Relaxed point defects in ZnAlON (Pca21)

Each is one defect in a periodic cell, named by the atoms that it adds and removes. Nearby atoms may have rearranged, and its site needn't be the most stable one. Unless it was free, the lattice is the bulk crystal's, which may come from another functional.

N in place of one O atom (Al40N41O39Zn40, charge -1), relaxed in r2SCAN+rVV10:
160
Lattice="0 12.5934 0 5.4662 6.2967 -10.1744 -10.9323 6.2967 -5.0872" pbc="T T T"
N -2.201 11.896 -13.403
N -4.937 13.256 -13.404
N -2.187 18.204 -13.401
N -4.943 19.606 -13.401
O -2.337 14.851 -13.22
N -5.092 16.589 -13.204
O -2.368 21.164 -13.22
O -5.107 22.908 -13.22
Zn -3.219 16.627 -12.752
Zn -3.154 10.324 -12.726
Al -5.938 11.853 -12.722
Al -0.471 11.853 -12.726
Al -3.206 13.336 -12.73
Zn -5.835 14.898 -12.747
Zn -0.411 14.859 -12.726
Al -5.928 18.135 -12.722
Al -0.47 18.152 -12.727
Al -3.21 19.618 -12.729
Zn -5.889 21.157 -12.721
Zn -0.417 21.156 -12.726
N -5.996 11.895 -10.855
N -0.525 11.901 -10.859
N -3.261 13.28 -10.858
N 2.206 13.286 -10.863
N -0.522 18.205 -10.859
N -3.263 19.583 -10.858
N 2.209 19.586 -10.859
N -6.011 18.232 -10.838
O -0.357 8.576 -10.68
O -3.093 10.317 -10.678
O 2.378 10.322 -10.681
O -0.355 14.868 -10.68
O 2.373 16.616 -10.682
O -5.833 21.176 -10.673
O -5.84 14.844 -10.639
O -3.07 16.618 -10.65
Zn -5.05 16.618 -10.264
Zn -2.315 8.561 -10.184
Zn 3.174 8.568 -10.168
Zn -5.049 10.325 -10.175
Zn 0.431 10.328 -10.179
Al -7.727 11.856 -10.181
Al -2.26 11.855 -10.183
Al 3.219 11.859 -10.176
Al -4.995 13.326 -10.177
Al 0.476 13.332 -10.182
Zn -7.778 14.863 -10.19
Zn -2.321 14.866 -10.193
Zn 3.155 14.86 -10.181
Zn 0.415 16.625 -10.188
Al -7.732 18.161 -10.178
Al -2.259 18.153 -10.182
Al 3.208 18.154 -10.182
Al -4.998 19.636 -10.178
Al 0.478 19.632 -10.183
Zn -7.786 21.162 -10.181
N 3.26 5.603 -8.317
N 0.525 6.986 -8.318
N -7.668 11.902 -8.317
N -2.201 11.899 -8.316
N 3.25 11.931 -8.314
N -4.932 13.276 -8.308
N 0.521 13.289 -8.317
N -7.676 18.2 -8.31
N -2.203 18.209 -8.313
N -4.938 19.589 -8.31
O -5.105 16.621 -8.161
O -7.84 8.57 -8.141
O -2.367 8.574 -8.136
O 3.073 8.554 -8.14
O -5.104 10.316 -8.13
O 0.373 10.322 -8.136
O -7.836 14.868 -8.136
O -2.372 14.866 -8.137
O 3.085 14.879 -8.137
O 0.356 16.618 -8.14
Zn -5.873 14.871 -7.657
Zn -3.158 16.626 -7.664
Al -3.206 7.039 -7.638
Al 2.259 7.033 -7.638
Zn -5.891 8.564 -7.628
Zn -0.407 8.57 -7.643
Zn -8.623 10.326 -7.631
Zn -3.149 10.325 -7.636
Zn 2.359 10.323 -7.65
Al -5.938 11.855 -7.634
Al -0.467 11.853 -7.639
Al -8.668 13.331 -7.636
Al -3.202 13.329 -7.638
Al 2.255 13.34 -7.637
Zn -0.421 14.864 -7.642
Zn -8.612 16.619 -7.636
Zn 2.309 16.628 -7.642
Al -5.937 18.149 -7.648
Al -0.475 18.156 -7.641
Al -8.674 19.63 -7.633
N -0.53 5.607 -5.778
N -8.728 6.99 -5.769
N -3.26 6.99 -5.772
N 2.202 6.985 -5.772
N -5.991 11.903 -5.77
N -0.528 11.902 -5.773
N -8.728 13.283 -5.772
N -3.258 13.283 -5.772
N 2.195 13.294 -5.772
N -5.994 18.199 -5.776
O 2.366 4.025 -5.598
O -5.831 8.57 -5.589
O -0.36 8.571 -5.596
O -8.544 10.324 -5.625
O -3.093 10.32 -5.592
O 2.372 10.323 -5.594
O -5.827 14.868 -5.599
O -0.368 14.869 -5.597
O -8.561 16.614 -5.591
O -3.096 16.619 -5.607
Zn 0.415 4.03 -5.097
Al -2.26 5.558 -5.098
Al -10.465 7.039 -5.091
Al -4.994 7.035 -5.097
Al 0.473 7.032 -5.096
Zn -7.804 8.582 -5.076
Zn -2.315 8.565 -5.095
Zn -5.056 10.322 -5.092
Zn 0.424 10.326 -5.098
Al -7.729 11.848 -5.089
Al -2.258 11.856 -5.093
Al -10.464 13.323 -5.09
Al -4.993 13.332 -5.096
Al 0.469 13.334 -5.093
Zn -7.786 14.855 -5.089
Zn -2.323 14.867 -5.098
Zn -10.518 16.62 -5.087
Zn -5.05 16.622 -5.1
Al -7.728 18.154 -5.096
Zn -10.531 10.328 -4.976
N -2.204 5.604 -3.234
N -4.931 6.981 -3.231
N 0.533 6.985 -3.233
N -2.201 11.905 -3.229
N -4.93 13.288 -3.23
N 0.528 13.284 -3.23
O -5.1 4.021 -3.053
O 0.361 4.023 -3.068
O -2.368 8.571 -3.053
O 0.362 10.316 -3.053
O -2.373 14.87 -3.059
O -5.093 10.319 -3.048
Al -3.201 7.033 -2.553
Zn -0.411 8.558 -2.551
Al -0.469 11.855 -2.55
Zn -0.413 2.274 -2.548
Zn -3.144 4.029 -2.545
Al -0.468 5.554 -2.55
Zn -3.144 10.327 -2.55
Al -3.201 13.335 -2.549
N -0.527 5.607 -0.7
N -0.527 11.896 -0.688
O -0.366 2.259 -0.542
O -0.361 8.571 -0.513
